Relaxed structures: P21/c SrBiO3(010) on F-43m AlAs(100)

2 cells of SrBiO3(010) on 6 of AlAs(100), with [100] along [001]; the film is strained by +0.3% and −4.5% in the plane and +2.2% along its normal. The learned potential PET-MAD placed the film on the substrate, for up to three pairs of terminations. DFT then relaxed up to 6 Å on each side of the interface, with the rest of the substrate held and the rest of the film rigid, and the same atoms of each slab alone.

The interface (42 Al, 42 As, 32 Bi, 96 O and 32 Sr atoms), relaxed in r2SCAN+rVV10:
244
Lattice="4.0073 4.0073 0 -12.0219 12.0219 0 0 0 57.6" pbc="T T F"
As -2.002 3.728 7.061
As 2.004 4.293 7.064
As -6.01 7.735 7.061
As -2.003 8.3 7.064
As -10.017 11.743 7.061
As -6.011 12.307 7.064
Al 2.007 2.007 7.24
Al -2.001 6.014 7.24
Al -6.008 10.021 7.24
Al -4.006 4.005 8.533
Al 0 4.005 8.533
Al -8.013 8.013 8.533
Al -4.008 8.012 8.533
Al -12.02 12.02 8.533
Al -8.015 12.019 8.533
As 0.015 2 9.983
As -3.993 6.007 9.983
As -0.015 6.009 9.983
As -8 10.014 9.983
As -4.022 10.016 9.983
As -8.03 14.023 9.983
Al -2.004 2.004 11.396
Al 2.004 2.004 11.396
Al -6.011 6.011 11.396
Al -2.004 6.011 11.396
Al -10.018 10.018 11.396
Al -6.011 10.018 11.396
As -2.004 4.007 12.813
As 2.004 4.007 12.813
As -6.011 8.015 12.813
As -2.004 8.015 12.813
As -10.018 12.022 12.813
As -6.011 12.022 12.813
Al 0 0 14.229
Al -4.007 4.007 14.229
Al 0 4.007 14.229
Al -8.015 8.015 14.229
Al -4.007 8.015 14.229
Al -8.015 12.022 14.229
As 0 2.004 15.646
As -4.007 6.011 15.646
As 0 6.011 15.646
As -8.015 10.018 15.646
As -4.007 10.018 15.646
As -8.015 14.026 15.646
Al -2.004 2.004 17.063
Al 2.004 2.004 17.063
Al -6.011 6.011 17.063
Al -2.004 6.011 17.063
Al -10.018 10.018 17.063
Al -6.011 10.018 17.063
As -2.004 4.007 18.48
As 2.004 4.007 18.48
As -6.011 8.015 18.48
As -2.004 8.015 18.48
As -10.018 12.022 18.48
As -6.011 12.022 18.48
Al -0.005 4.024 19.896
Al 0.004 7.926 19.858
Al -4.013 8.037 19.918
Al -8.01 8.1 19.884
Al -8.009 12 19.92
Al -8.016 16.013 19.895
As -3.999 5.914 21.183
As -0.068 2.016 21.256
As -4.032 10.133 21.266
As -7.993 14.003 21.3
As -0.048 5.996 21.361
As -7.984 10.028 21.417
Al 1.95 2.006 22.636
Al -1.981 9.936 22.594
Al -2.107 5.939 22.745
Al -2.021 2.034 22.767
Al -5.937 10.149 22.84
Al -6.022 14.036 22.821
As -5.163 7.963 23.822
As -2.66 8.014 24.019
As 2.199 3.967 24.096
As -10.394 12.09 24.145
As -2.213 3.992 24.263
As -6.037 12.104 24.396
Al -8.294 12.847 24.997
Al 0.03 3.652 25.097
Al -5.482 7.457 26.155
O -8.346 13.425 26.607
O -0.013 3.476 26.786
O -3.938 6.887 26.862
O -5.996 9.014 26.867
O -2.592 10.333 26.955
Sr -1.296 5.696 27.501
Sr -7.104 11.482 27.705
Bi -1.834 2.007 27.829
Bi -7.822 8.18 27.804
Bi -7.01 14.978 27.768
Bi -4.669 5.095 27.861
O 3.26 4.119 28.118
Sr 1.644 2.339 28.194
O -8.872 10.024 28.175
O -2.797 4.13 28.255
Sr -4.056 8.832 28.369
O 0.525 5.396 29.132
O -1.873 7.505 29.208
O -5.247 11.092 29.217
O -7.587 13.487 29.216
O -0.767 2.461 29.57
O -6.775 8.409 29.641
O -10.304 12.152 29.718
O -4.463 6.081 29.764
Sr -3.443 3.459 30.62
Sr -9.431 9.489 30.592
O 2.102 2.819 30.669
O -3.92 8.863 30.836
Bi 0.128 4.067 30.897
Bi -2.865 7.01 30.98
Bi -5.875 10.025 30.99
Bi -8.872 13.053 30.966
Sr -0.285 0.605 31.24
O -7.799 11.239 31.195
O -1.841 5.196 31.26
Sr -6.29 6.633 31.378
O -1.366 7.925 32.13
O -7.377 13.936 32.13
O 1.069 5.64 32.29
O -4.942 11.651 32.29
O -3.941 6.645 32.759
O -9.951 12.656 32.759
O -0.367 2.916 32.922
O -6.378 8.927 32.922
Sr -1.286 5.579 33.716
Sr -7.297 11.589 33.716
O 3.172 4.19 33.822
O -2.839 10.2 33.822
Bi -1.868 2.005 34.09
Bi -4.873 5.014 34.091
Bi -7.879 8.016 34.09
Bi -10.884 11.025 34.091
O -2.897 3.827 34.36
O -8.908 9.838 34.36
Sr 1.556 2.443 34.464
Sr -4.455 8.454 34.464
O 0.636 5.098 35.253
O -5.375 11.109 35.253
O -1.798 7.391 35.419
O -7.809 13.402 35.419
O -0.793 2.375 35.891
O -6.804 8.386 35.891
O -4.372 6.103 36.052
O -10.382 12.114 36.052
Sr 0.556 7.45 36.846
Sr -5.454 13.461 36.846
O 2.11 2.825 36.951
O -3.901 8.836 36.951
Bi 0.137 4.008 37.218
Bi -2.868 7.015 37.218
Bi -5.874 10.019 37.218
Bi -8.879 13.025 37.218
O -1.837 5.193 37.484
O -7.848 11.204 37.484
Sr -0.283 0.566 37.591
Sr -6.294 6.577 37.591
O -1.366 7.925 38.389
O -7.377 13.936 38.389
O 1.069 5.64 38.548
O -4.942 11.651 38.548
O -3.941 6.645 39.017
O -9.951 12.656 39.017
O -0.367 2.916 39.18
O -6.378 8.927 39.18
Sr -1.286 5.579 39.974
Sr -7.297 11.589 39.974
O 3.172 4.19 40.08
O -2.839 10.2 40.08
Bi -1.868 2.005 40.349
Bi -4.873 5.014 40.349
Bi -7.879 8.016 40.349
Bi -10.884 11.025 40.349
O -2.897 3.827 40.618
O -8.908 9.838 40.618
Sr 1.556 2.443 40.722
Sr -4.455 8.454 40.722
O 0.636 5.098 41.511
O -5.375 11.109 41.511
O -1.798 7.391 41.677
O -7.809 13.402 41.677
O -0.793 2.375 42.149
O -6.804 8.386 42.149
O -4.372 6.103 42.31
O -10.382 12.114 42.31
Sr 0.556 7.45 43.104
Sr -5.454 13.461 43.104
O 2.11 2.825 43.209
O -3.901 8.836 43.209
Bi 0.137 4.008 43.476
Bi -2.868 7.015 43.476
Bi -5.874 10.019 43.476
Bi -8.879 13.025 43.476
O -1.837 5.193 43.742
O -7.848 11.204 43.742
Sr -0.283 0.566 43.849
Sr -6.294 6.577 43.849
O -1.366 7.925 44.647
O -7.377 13.936 44.647
O 1.069 5.64 44.806
O -4.942 11.651 44.806
O -3.941 6.645 45.275
O -9.951 12.656 45.275
O -0.367 2.916 45.438
O -6.378 8.927 45.438
Sr -1.265 5.5 46.22
Sr -7.276 11.511 46.22
O 3.156 4.139 46.301
O -2.854 10.15 46.301
Bi -1.861 1.966 46.62
Bi -4.85 5.006 46.573
Bi -7.872 7.977 46.62
Bi -10.861 11.017 46.573
O -2.938 3.764 46.9
O -8.949 9.775 46.9
Sr 1.517 2.441 46.982
Sr -4.495 8.452 46.982
O -1.905 7.38 47.692
O -7.916 13.391 47.692
O 0.615 4.957 47.807
O -5.396 10.968 47.807
O -0.708 2.325 48.273
O -6.719 8.335 48.273
O -4.263 6.065 48.616
O -10.274 12.076 48.616
O 1.978 2.723 49.545
Sr -3.308 3.546 49.477
O -4.033 8.734 49.545
Sr -9.319 9.557 49.477
Bi -2.69 7.103 49.562
Bi -8.7 13.114 49.562
Bi 0.245 4.187 49.835
Bi -5.766 10.198 49.835
Sr -0.329 0.559 49.987
O -1.692 5.331 49.956
Sr -6.34 6.57 49.987
O -7.703 11.342 49.956
O 1.538 5.569 50.595
O -1.409 8.274 50.599
O -4.473 11.579 50.595
O -7.42 14.285 50.599

The strained slab of P21/c SrBiO3(010) alone (32 Bi, 96 O and 32 Sr atoms), relaxed in r2SCAN+rVV10:
160
Lattice="4.0073 4.0073 0 -12.0219 12.0219 0 0 0 38.4" pbc="T T F"
O -0.431 3.255 7.387
O -3.505 6.569 7.385
O -6.442 9.266 7.387
O -9.515 12.58 7.385
Sr -1.356 5.579 7.986
Sr -7.367 11.59 7.986
O 3.289 4.32 8.072
Bi -4.789 5.176 8.141
O -2.723 10.331 8.071
Bi -10.8 11.187 8.141
Bi -1.711 2.098 8.423
Bi -7.722 8.109 8.423
Sr 1.677 2.53 8.528
O -3.009 3.774 8.496
Sr -4.334 8.541 8.528
O -9.02 9.785 8.496
O 0.719 5.091 9.356
O -5.292 11.102 9.356
O -1.731 7.337 9.712
O -7.742 13.348 9.712
O -4.413 5.964 10.166
O -10.424 11.975 10.166
O -0.91 2.38 10.287
O -6.92 8.39 10.286
Sr 0.496 7.447 10.999
Sr -5.515 13.458 10.999
O 2.051 2.77 11.082
O -3.96 8.781 11.082
Bi 0.131 4.004 11.414
Bi -2.881 6.974 11.364
Bi -5.88 10.015 11.414
Bi -8.892 12.985 11.364
O -1.878 5.136 11.691
O -7.889 11.147 11.691
Sr -0.281 0.489 11.755
Sr -6.292 6.499 11.756
O -1.384 7.926 12.547
O -7.395 13.937 12.547
O 1.051 5.642 12.707
O -4.96 11.653 12.707
O -3.958 6.646 13.176
O -9.969 12.657 13.176
O -0.384 2.917 13.338
O -6.395 8.928 13.338
Sr -1.304 5.58 14.133
Sr -7.315 11.591 14.133
O 3.154 4.191 14.239
O -2.857 10.202 14.239
Bi -1.886 2.006 14.507
Bi -4.891 5.016 14.508
Bi -7.897 8.018 14.507
Bi -10.902 11.026 14.508
O -2.915 3.828 14.776
O -8.926 9.839 14.776
Sr 1.538 2.445 14.881
Sr -4.473 8.456 14.881
O 0.618 5.1 15.67
O -5.393 11.111 15.67
O -1.816 7.393 15.835
O -7.827 13.404 15.835
O -0.811 2.376 16.307
O -6.822 8.387 16.307
O -4.389 6.105 16.468
O -10.4 12.116 16.468
Sr 0.539 7.451 17.263
Sr -5.472 13.462 17.263
O 2.092 2.826 17.368
O -3.919 8.837 17.368
Bi 0.119 4.009 17.634
Bi -2.886 7.016 17.634
Bi -5.892 10.02 17.634
Bi -8.897 13.027 17.634
O -1.855 5.195 17.9
O -7.866 11.206 17.9
Sr -0.301 0.568 18.008
Sr -6.312 6.579 18.008
O -1.384 7.926 18.805
O -7.395 13.937 18.805
O 1.051 5.642 18.965
O -4.96 11.653 18.965
O -3.958 6.646 19.434
O -9.969 12.657 19.434
O -0.384 2.917 19.596
O -6.395 8.928 19.596
Sr -1.304 5.58 20.391
Sr -7.315 11.591 20.391
O 3.154 4.191 20.497
O -2.857 10.202 20.497
Bi -1.886 2.006 20.765
Bi -4.891 5.016 20.766
Bi -7.897 8.018 20.765
Bi -10.902 11.026 20.766
O -2.915 3.828 21.034
O -8.926 9.839 21.034
Sr 1.538 2.445 21.139
Sr -4.473 8.456 21.139
O 0.618 5.1 21.928
O -5.393 11.111 21.928
O -1.816 7.393 22.093
O -7.827 13.404 22.093
O -0.811 2.376 22.565
O -6.822 8.387 22.565
O -4.389 6.105 22.726
O -10.4 12.116 22.726
Sr 0.539 7.451 23.521
Sr -5.472 13.462 23.521
O 2.092 2.826 23.626
O -3.919 8.837 23.626
Bi 0.119 4.009 23.892
Bi -2.886 7.016 23.892
Bi -5.892 10.02 23.892
Bi -8.897 13.027 23.892
O -1.855 5.195 24.158
O -7.866 11.206 24.158
Sr -0.301 0.568 24.266
Sr -6.312 6.579 24.266
O -1.384 7.926 25.063
O -7.395 13.937 25.063
O 1.051 5.642 25.223
O -4.96 11.653 25.223
O -3.958 6.646 25.692
O -9.969 12.657 25.692
O -0.384 2.917 25.854
O -6.395 8.928 25.854
Sr -1.282 5.501 26.637
Sr -7.293 11.512 26.637
O 3.139 4.14 26.718
O -2.872 10.151 26.718
Bi -1.879 1.968 27.037
Bi -4.868 5.007 26.99
Bi -7.89 7.979 27.037
Bi -10.879 11.018 26.99
O -2.956 3.765 27.316
O -8.967 9.777 27.316
Sr 1.499 2.442 27.398
Sr -4.512 8.453 27.398
O -1.923 7.381 28.109
O -7.934 13.392 28.109
O 0.597 4.958 28.224
O -5.414 10.969 28.224
O -0.725 2.326 28.689
O -6.736 8.337 28.689
O -4.281 6.066 29.032
O -10.292 12.077 29.032
Sr -3.325 3.547 29.893
Sr -9.336 9.558 29.893
O 1.96 2.724 29.962
Bi -2.707 7.104 29.979
O -4.051 8.735 29.962
Bi -8.718 13.116 29.979
Bi 0.227 4.189 30.251
Bi -5.784 10.2 30.251
Sr -0.347 0.56 30.404
O -1.71 5.332 30.372
Sr -6.358 6.571 30.404
O -7.721 11.343 30.372
O 1.521 5.57 31.012
O -1.427 8.275 31.015
O -4.49 11.581 31.012
O -7.438 14.286 31.015

The interface (42 Al, 42 As, 32 Bi, 96 O and 32 Sr atoms), relaxed in r2SCAN+rVV10:
244
Lattice="4.0073 4.0073 0 -12.0219 12.0219 0 0 0 60.48" pbc="T T F"
As -2.001 3.984 7.916
As -6.008 7.992 7.916
As -10.015 11.999 7.916
Al -3.483 4.006 9.708
Al -0.526 4.009 9.712
Al -7.49 8.014 9.708
Al -4.533 8.017 9.712
Al -11.498 12.021 9.708
Al -8.54 12.024 9.712
As 0.004 2.005 11.025
As -4.003 6.012 11.025
As 0 6.012 11.027
As -8.011 10.02 11.025
As -4.007 10.019 11.027
As -8.015 14.026 11.027
Al 2.004 2.027 12.456
Al -2.004 6.035 12.456
Al 2.005 5.987 12.453
Al -6.011 10.042 12.456
Al -2.003 9.994 12.453
Al -6.01 14.001 12.453
As -2.004 4.007 13.865
As 2.004 4.007 13.865
As -6.011 8.015 13.865
As -2.004 8.015 13.865
As -10.018 12.022 13.865
As -6.011 12.022 13.865
Al 0 0 15.282
Al -4.007 4.007 15.282
Al 0 4.007 15.282
Al -8.015 8.015 15.282
Al -4.007 8.015 15.282
Al -8.015 12.022 15.282
As 0 2.004 16.699
As -4.007 6.011 16.699
As 0 6.011 16.699
As -8.015 10.018 16.699
As -4.007 10.018 16.699
As -8.015 14.026 16.699
Al -2.004 2.004 18.115
Al 2.004 2.004 18.115
Al -6.011 6.011 18.115
Al -2.004 6.011 18.115
Al -10.018 10.018 18.115
Al -6.011 10.018 18.115
As -2.004 4.007 19.532
As 2.004 4.007 19.532
As -6.011 8.015 19.532
As -2.004 8.015 19.532
As -10.018 12.022 19.532
As -6.011 12.022 19.532
Al 0 0 20.949
Al -4.007 4.007 20.949
Al 0 4.007 20.949
Al -8.015 8.015 20.949
Al -4.007 8.015 20.949
Al -8.015 12.022 20.949
As -3.929 6.009 22.317
As -8.046 10.017 22.332
As -4.01 10.023 22.349
As -0.082 1.997 22.399
As -0.011 6.012 22.41
As -7.978 14.031 22.365
Al -5.934 6.01 23.663
Al -6.05 10.063 23.727
Al -10.028 13.989 23.687
Al -5.982 13.979 23.818
Al -2.073 2.108 23.928
Al -2.017 5.969 23.869
As -6.024 8.007 25.051
As -1.928 8.066 25.083
As 1.878 3.921 25.163
As -9.779 12.024 25.183
As -5.998 11.986 25.234
As -2.064 4.092 25.495
Al 0.089 0.211 26.127
Al -3.957 8.499 26.306
Al -3.904 11.624 26.558
Al 0.036 3.736 26.916
Al -4.261 4.276 26.875
Al -7.862 11.922 26.882
O -3.944 10.002 27.192
As -1.075 1.601 27.599
As -4.62 6.607 27.564
As -8.579 9.66 27.727
O -7.905 12.923 28.294
O -0.708 7.601 28.389
O 0.514 4.184 28.541
Sr -2.678 9.061 29.413
O -8.134 9.85 29.54
Sr -8.849 15.124 29.518
Bi -9.507 11.739 29.801
Bi -6.146 8.617 29.899
Bi -0.369 2.647 30.001
Bi -3.354 5.633 30.007
O -2.137 3.806 30.093
Sr 0.116 6.093 30.151
Sr -6.036 12.204 30.243
O 1.539 1.667 30.313
O -4.276 7.663 30.526
O -3.398 11.123 30.591
O -6.941 14.617 30.933
O 2.811 5.008 31.083
O -0.918 8.895 31.189
O -8.336 12.028 31.509
O 0.126 3.678 31.733
O -2.137 6.168 31.728
O -6.027 9.641 31.775
O -5.425 12.546 32.626
O 0.501 6.646 32.7
Sr -10.896 13.105 32.707
Sr -4.857 7.124 32.794
Bi -4.34 10.664 32.947
Bi 1.707 4.658 33.029
Bi -1.287 7.672 33.022
Bi -7.353 13.68 32.985
O 2.771 2.774 33.302
O -3.081 8.697 33.308
Sr -1.734 4.242 33.359
Sr -7.819 10.264 33.371
O -4.397 5.163 34.182
O -10.408 11.174 34.182
O -0.67 1.588 34.342
O -6.681 7.599 34.342
O -1.67 6.596 34.811
O -7.681 12.607 34.811
O 0.612 4.159 34.974
O -5.399 10.17 34.974
Sr -2.736 9.251 35.768
Sr -8.747 15.262 35.768
O -2.121 3.69 35.874
O -8.132 9.701 35.874
Bi -0.298 2.658 36.142
Bi -3.3 5.664 36.143
Bi -6.309 8.669 36.142
Bi -9.311 11.675 36.143
O 1.524 1.629 36.412
O -4.487 7.64 36.412
Sr 0.14 6.082 36.516
Sr -5.871 12.093 36.516
O 2.795 5.162 37.305
O -3.216 11.173 37.305
O -0.923 8.739 37.471
O -6.934 14.749 37.471
O 0.071 3.733 37.942
O -5.939 9.744 37.942
O -2.211 6.165 38.103
O -8.222 12.176 38.103
Sr -4.872 7.086 38.898
Sr -10.883 13.097 38.898
O 0.522 6.636 39.003
O -5.489 12.647 39.003
Bi 1.705 4.663 39.27
Bi -1.3 7.669 39.27
Bi -4.306 10.674 39.27
Bi -7.311 13.68 39.27
O -3.121 8.7 39.536
O -9.132 14.711 39.536
Sr -1.737 4.243 39.643
Sr -7.748 10.254 39.643
O -4.397 5.163 40.44
O -10.408 11.174 40.44
O -0.67 1.588 40.6
O -6.681 7.599 40.6
O -1.67 6.596 41.069
O -7.681 12.607 41.069
O 0.612 4.159 41.232
O -5.399 10.17 41.232
Sr -2.736 9.251 42.026
Sr -8.747 15.262 42.026
O -2.121 3.69 42.132
O -8.132 9.701 42.132
Bi -0.298 2.658 42.4
Bi -3.3 5.664 42.401
Bi -6.309 8.669 42.4
Bi -9.311 11.675 42.401
O 1.524 1.629 42.67
O -4.487 7.64 42.67
Sr 0.14 6.082 42.774
Sr -5.871 12.093 42.774
O 2.795 5.162 43.563
O -3.216 11.173 43.563
O -0.923 8.739 43.729
O -6.934 14.749 43.729
O 0.071 3.733 44.2
O -5.939 9.744 44.2
O -2.211 6.165 44.362
O -8.222 12.176 44.362
Sr -4.872 7.086 45.156
Sr -10.883 13.097 45.156
O 0.522 6.636 45.261
O -5.489 12.647 45.261
Bi 1.705 4.663 45.528
Bi -1.3 7.669 45.528
Bi -4.306 10.674 45.528
Bi -7.311 13.68 45.528
O -3.121 8.7 45.794
O -9.132 14.711 45.794
Sr -1.737 4.243 45.901
Sr -7.748 10.254 45.901
O -4.397 5.163 46.699
O -10.408 11.174 46.699
O -0.67 1.588 46.858
O -6.681 7.599 46.858
O -1.67 6.596 47.327
O -7.681 12.607 47.327
O 0.612 4.159 47.49
O -5.399 10.17 47.49
Sr 3.196 3.261 48.272
Sr -2.815 9.272 48.272
O -2.172 3.675 48.353
O -8.183 9.686 48.353
Bi -3.308 5.687 48.625
Bi -9.319 11.698 48.625
Bi -0.337 2.665 48.672
Bi -6.348 8.676 48.672
O 1.461 1.588 48.951
Sr 0.138 6.043 49.034
O -4.55 7.599 48.951
Sr -5.873 12.053 49.034
O -0.934 8.632 49.744
O -6.945 14.643 49.744
O 2.654 5.141 49.859
O -3.357 11.152 49.859
O 0.021 3.818 50.325
O -5.99 9.829 50.325
O -2.249 6.274 50.668
O -8.26 12.284 50.668
Sr -4.769 7.229 51.528
Sr -10.78 13.24 51.528
O 0.42 6.504 51.597
Bi -1.211 7.847 51.614
O -5.591 12.515 51.597
Bi -7.222 13.858 51.614
Bi 1.884 4.771 51.887
Bi -4.127 10.781 51.887
Sr -1.744 4.197 52.039
O -2.984 8.845 52.007
Sr -7.755 10.208 52.039
O -8.995 14.856 52.007
O -0.742 2.057 52.647
O -6.753 8.068 52.647
O -4.048 5.12 52.651
O -10.059 11.131 52.651

The interface (42 Al, 42 As, 32 Bi, 96 O and 32 Sr atoms), relaxed in r2SCAN+rVV10:
244
Lattice="4.0073 4.0073 0 -12.0219 12.0219 0 0 0 57.6" pbc="T T F"
As -2.002 3.728 7.003
As 2.004 4.293 7.006
As -6.01 7.735 7.003
As -2.003 8.3 7.006
As -10.017 11.743 7.003
As -6.011 12.307 7.006
Al 2.007 2.007 7.182
Al -2.001 6.014 7.182
Al -6.008 10.021 7.182
Al -4.006 4.005 8.475
Al 0 4.005 8.475
Al -8.013 8.013 8.475
Al -4.008 8.012 8.475
Al -12.02 12.02 8.475
Al -8.015 12.019 8.475
As 0.015 2 9.925
As -3.993 6.007 9.925
As -0.015 6.009 9.925
As -8 10.014 9.925
As -4.022 10.016 9.925
As -8.03 14.023 9.925
Al -2.004 2.004 11.338
Al 2.004 2.004 11.338
Al -6.011 6.011 11.338
Al -2.004 6.011 11.338
Al -10.018 10.018 11.338
Al -6.011 10.018 11.338
As -2.004 4.007 12.755
As 2.004 4.007 12.755
As -6.011 8.015 12.755
As -2.004 8.015 12.755
As -10.018 12.022 12.755
As -6.011 12.022 12.755
Al 0 0 14.172
Al -4.007 4.007 14.172
Al 0 4.007 14.172
Al -8.015 8.015 14.172
Al -4.007 8.015 14.172
Al -8.015 12.022 14.172
As 0 2.004 15.588
As -4.007 6.011 15.588
As 0 6.011 15.588
As -8.015 10.018 15.588
As -4.007 10.018 15.588
As -8.015 14.026 15.588
Al -2.004 2.004 17.005
Al 2.004 2.004 17.005
Al -6.011 6.011 17.005
Al -2.004 6.011 17.005
Al -10.018 10.018 17.005
Al -6.011 10.018 17.005
As -2.004 4.007 18.422
As 2.004 4.007 18.422
As -6.011 8.015 18.422
As -2.004 8.015 18.422
As -10.018 12.022 18.422
As -6.011 12.022 18.422
Al -0.01 0.037 19.815
Al -8.01 8.015 19.796
Al -4.015 7.974 19.835
Al -8.012 11.943 19.798
Al -4.006 4.033 19.886
Al 0.017 4.082 19.877
As -8.011 13.971 21.084
As 0.043 2.035 21.221
As -4.021 10.027 21.174
As -4.012 6.053 21.347
As -8.041 9.95 21.281
As 0.007 6.082 21.35
Al -5.967 10.188 22.624
Al -9.925 13.93 22.574
Al -6.15 13.977 22.612
Al -1.906 2.144 22.732
Al -2.094 9.996 22.66
Al -2.007 6.064 22.842
As 2.484 3.948 23.771
As -6.718 8.174 23.99
As -9.968 11.892 24.135
As -6.279 12.066 24.204
As -1.885 4.094 24.266
As -2.081 8.174 24.271
Al -8.019 10.362 24.882
Al 0.438 3.783 25.075
Al -4.247 8.846 25.052
O -5.62 7.808 25.486
O 0.183 2.245 25.927
O -4.286 10.205 26.123
O 1.093 4.648 26.531
O -7.997 10.087 26.567
Sr 3.704 3.949 26.732
Sr -2.071 9.834 27.197
Bi -8.721 12.324 27.532
Bi -2.475 6.086 27.611
Bi -5.625 9.222 27.749
Bi 0.384 3.126 27.835
O -3.858 8.054 27.871
O -1.365 4.267 27.962
Sr 0.943 6.613 27.99
Sr -5.277 12.686 27.997
O -9.693 14.235 28.008
O -4.087 4.944 28.221
O -10.248 11.162 28.273
O -0.637 1.505 28.545
O -6.437 7.471 28.969
O -7.606 12.448 29.362
O -5.127 10.384 29.521
O -1.84 6.602 29.578
O 0.796 3.939 29.661
O -8.513 9.04 30.326
O -2.847 3.027 30.448
Sr -4.136 7.617 30.393
Sr -10.186 13.687 30.464
Bi -0.623 8.174 30.75
Bi 2.422 5.168 30.751
Bi -3.569 11.233 30.759
Bi -6.654 14.229 30.777
Sr -1.071 4.701 31.098
O -2.66 9.407 31.065
O -8.479 15.2 31.137
Sr -7.011 10.788 31.163
O -0.07 2.131 31.928
O -6.081 8.142 31.928
O -3.646 5.857 32.088
O -9.657 11.868 32.088
O 1.363 4.858 32.557
O -4.648 10.869 32.557
O -1.075 7.14 32.719
O -7.086 13.151 32.719
Sr -1.994 9.803 33.514
Sr -8.005 15.814 33.514
O -1.543 4.407 33.62
O -7.554 10.418 33.62
Bi 0.43 3.228 33.889
Bi -2.576 6.229 33.888
Bi -5.581 9.239 33.889
Bi -8.587 12.241 33.888
O -3.605 8.051 34.157
O -9.616 14.062 34.157
Sr 0.848 6.668 34.262
Sr -5.163 12.679 34.262
O -4.079 5.315 35.051
O -10.09 11.326 35.051
O -0.502 1.597 35.216
O -6.513 7.608 35.216
O -1.501 6.599 35.688
O -7.512 12.61 35.688
O 0.932 4.317 35.849
O -5.079 10.328 35.849
Sr -4.159 7.667 36.644
Sr -10.17 13.678 36.644
O -2.605 3.042 36.749
O -8.616 9.053 36.749
Bi 2.435 5.228 37.016
Bi -0.571 8.232 37.016
Bi -3.576 11.239 37.016
Bi -6.582 14.243 37.016
O -2.545 9.418 37.281
O -8.556 15.429 37.281
Sr -0.991 4.791 37.389
Sr -7.002 10.802 37.389
O -0.07 2.131 38.186
O -6.081 8.142 38.186
O -3.646 5.857 38.346
O -9.657 11.868 38.346
O 1.363 4.858 38.815
O -4.648 10.869 38.815
O -1.075 7.14 38.977
O -7.086 13.151 38.977
Sr -1.994 9.803 39.772
Sr -8.005 15.814 39.772
O -1.543 4.407 39.878
O -7.554 10.418 39.878
Bi 0.43 3.228 40.147
Bi -2.576 6.229 40.146
Bi -5.581 9.239 40.147
Bi -8.587 12.241 40.146
O -3.605 8.051 40.415
O -9.616 14.062 40.415
Sr 0.848 6.668 40.52
Sr -5.163 12.679 40.52
O -4.079 5.315 41.309
O -10.09 11.326 41.309
O -0.502 1.597 41.474
O -6.513 7.608 41.474
O -1.501 6.599 41.946
O -7.512 12.61 41.946
O 0.932 4.317 42.107
O -5.079 10.328 42.107
Sr -4.159 7.667 42.902
Sr -10.17 13.678 42.902
O -2.605 3.042 43.007
O -8.616 9.053 43.007
Bi 2.435 5.228 43.274
Bi -0.571 8.232 43.274
Bi -3.576 11.239 43.274
Bi -6.582 14.243 43.274
O -2.545 9.418 43.54
O -8.556 15.429 43.54
Sr -0.991 4.791 43.647
Sr -7.002 10.802 43.647
O -0.07 2.131 44.444
O -6.081 8.142 44.444
O -3.646 5.857 44.604
O -9.657 11.868 44.604
O 1.363 4.858 45.073
O -4.648 10.869 45.073
O -1.075 7.14 45.235
O -7.086 13.151 45.235
O -1.484 4.384 46.05
O -7.495 10.395 46.05
Sr -2.017 9.704 46.183
Sr -8.028 15.714 46.183
Bi 0.389 3.162 46.395
Bi -2.546 6.181 46.364
Bi -5.622 9.173 46.395
Bi -8.557 12.191 46.364
Sr 0.868 6.688 46.72
O -3.738 7.874 46.72
Sr -5.143 12.699 46.72
O -9.749 13.885 46.72
O -0.961 1.653 47.431
O -3.933 5.021 47.419
O -6.972 7.664 47.431
O -9.944 11.032 47.419
O -1.406 6.589 48.079
O -7.417 12.6 48.079
O -2.141 9.5 48.852
O -8.152 15.511 48.852
O 0.993 3.954 49.155
O -5.018 9.965 49.155
O -2.765 3.05 49.253
Sr -3.739 7.688 49.327
O -8.776 9.061 49.253
Sr -9.75 13.699 49.327
Bi 2.602 5.219 49.45
Bi -0.506 8.28 49.401
Bi -3.409 11.23 49.45
Bi -6.517 14.291 49.401
Sr -1.21 5.014 49.987
Sr -7.221 11.025 49.987
O -3.507 5.622 50.441
O -9.518 11.633 50.441
O -1.576 7.282 50.744
O -7.587 13.293 50.744
